Relaxed crystal structures

CuTi2O2(PO4)2 (P21/c), relaxed in r2SCAN+U:
{"group": "P2_1/c", "cell": {"a": 7.089, "b": 7.828, "c": 7.269, "beta": 119.03}, "sites": [["Cu", "2a", 0, 0, 0], ["Ti", "4e", 0.2626, 0.2193, 0.4661], ["P", "4e", 0.25, 0.5999, 0.2518], ["O", "4e", 0.0572, 0.7153, 0.1249], ["O", "4e", 0.187, 0.0268, 0.8775], ["O", "4e", 0.2254, 0.1505, 0.2215], ["O", "4e", 0.3084, 0.0074, 0.6107], ["O", "4e", 0.4415, 0.7093, 0.4008]]}

FeTi2O2(PO4)2 (P21/c), relaxed in r2SCAN+U:
{"group": "P2_1/c", "cell": {"a": 7.379, "b": 7.393, "c": 7.354, "beta": 119.22}, "sites": [["Fe", "2a", 0, 0, 0], ["Ti", "4e", 0.2668, 0.2239, 0.7911], ["P", "4e", 0.2475, 0.623, 0.9981], ["O", "4e", 0.0583, 0.7495, 0.9068], ["O", "4e", 0.2277, 0.0036, 0.3226], ["O", "4e", 0.2348, 0.1629, 1.0031], ["O", "4e", 0.2562, 0.5106, 0.1769], ["O", "4e", 0.441, 0.7409, 0.0778]]}

Co(VO)2(PO4)2 (P21/c), relaxed in r2SCAN+U:
{"group": "P2_1/c", "cell": {"a": 6.341, "b": 7.333, "c": 7.349, "beta": 89.9}, "sites": [["Co", "2a", 0, 0, 0], ["V", "4e", 0.2592, 0.2203, 0.3304], ["P", "4e", 0.2512, 0.6218, 0.1253], ["O", "4e", 0.0572, 0.7502, 0.6199], ["O", "4e", 0.2245, 0.0055, 0.7923], ["O", "4e", 0.2334, 0.1628, 0.1135], ["O", "4e", 0.2617, 0.5089, 0.9519], ["O", "4e", 0.4434, 0.7451, 0.1448]]}

NiTi2O2(PO4)2 (P21/c), relaxed in r2SCAN+U:
{"group": "P2_1/c", "cell": {"a": 7.354, "b": 7.355, "c": 7.299, "beta": 119.21}, "sites": [["Ni", "2a", 0, 0, 0], ["Ti", "4e", 0.2641, 0.2229, 0.79], ["P", "4e", 0.246, 0.6252, 0.9947], ["O", "4e", 0.0589, 0.7456, 0.408], ["O", "4e", 0.2196, 0.0014, 0.3147], ["O", "4e", 0.2285, 0.1605, 0.0015], ["O", "4e", 0.2565, 0.511, 0.1751], ["O", "4e", 0.4433, 0.739, 0.0737]]}

MnTi2O2(PO4)2 (P21/c), relaxed in r2SCAN+U:
{"group": "P2_1/c", "cell": {"a": 7.361, "b": 7.504, "c": 7.353, "beta": 119.27}, "sites": [["Mn", "2a", 0, 0, 0], ["Ti", "4e", 0.2728, 0.2203, 0.7971], ["P", "4e", 0.2455, 0.6185, 0.9984], ["O", "4e", 0.0526, 0.7392, 0.9053], ["O", "4e", 0.2279, 0.0095, 0.3263], ["O", "4e", 0.2417, 0.1648, 0.0107], ["O", "4e", 0.2626, 0.5109, 0.1832], ["O", "4e", 0.4355, 0.7394, 0.0724]]}

MgTi2O2(PO4)2 (P21/c), relaxed in r2SCAN+U:
{"group": "P2_1/c", "cell": {"a": 7.364, "b": 7.411, "c": 7.307, "beta": 119.39}, "sites": [["Mg", "2a", 0, 0, 0], ["Ti", "4e", 0.2664, 0.2229, 0.7921], ["P", "4e", 0.2445, 0.6221, 0.995], ["O", "4e", 0.0595, 0.7478, 0.4129], ["O", "4e", 0.2144, 0.0031, 0.3138], ["O", "4e", 0.2309, 0.1616, 0.0024], ["O", "4e", 0.259, 0.5091, 0.1772], ["O", "4e", 0.4426, 0.7343, 0.0717]]}
